Relaxed crystal structures

PbZrO3 (R3c), relaxed in PBE:
{"group": "R3c", "cell": {"a": 5.912, "c": 14.702}, "sites": [["Pb", "6a", 0, 0, 0], ["Zr", "6a", 0, 0, 0.227], ["O", "18b", 0.4658, 0.0139, 0.9613]]}

PbAl2O4 (P63), relaxed in PBE:
{"group": "P6_3", "cell": {"a": 5.241, "c": 9.192}, "sites": [["Pb", "2a", 0, 0, 0], ["Al", "2b", "1/3", "2/3", 0.11], ["Al", "2b", "1/3", "2/3", 0.7311], ["O", "2b", "1/3", "2/3", 0.9201], ["O", "6c", 0.0036, 0.3581, 0.6629]]}

PbAl2O4 (I-4), relaxed in PBE:
{"group": "I-4", "cell": {"a": 5.269, "c": 7.753}, "sites": [["Pb", "2b", 0, 0, 0.5], ["Al", "2a", 0, 0, 0], ["Al", "2c", 0, 0.5, 0.25], ["O", "8g", 0.1295, 0.2504, 0.1263]]}

PbAl2O4 (P1), relaxed in PBE:
{"group": "P1", "cell": {"a": 5.337, "b": 5.186, "c": 5.563, "alpha": 88.27, "beta": 61.3, "gamma": 119.68}, "sites": [["Pb", "1a", 0.755, 0.372, 0.387], ["Al", "1a", 0.2302, 0.1453, 0.1824], ["Al", "1a", 0.7272, 0.897, 0.9334], ["O", "1a", -0.0153, 0.1485, 0.0532], ["O", "1a", 0.6332, 0.516, 1.0337], ["O", "1a", 0.3161, 0.8552, 0.1237], ["O", "1a", -0.0534, 0.0659, 0.5557]]}
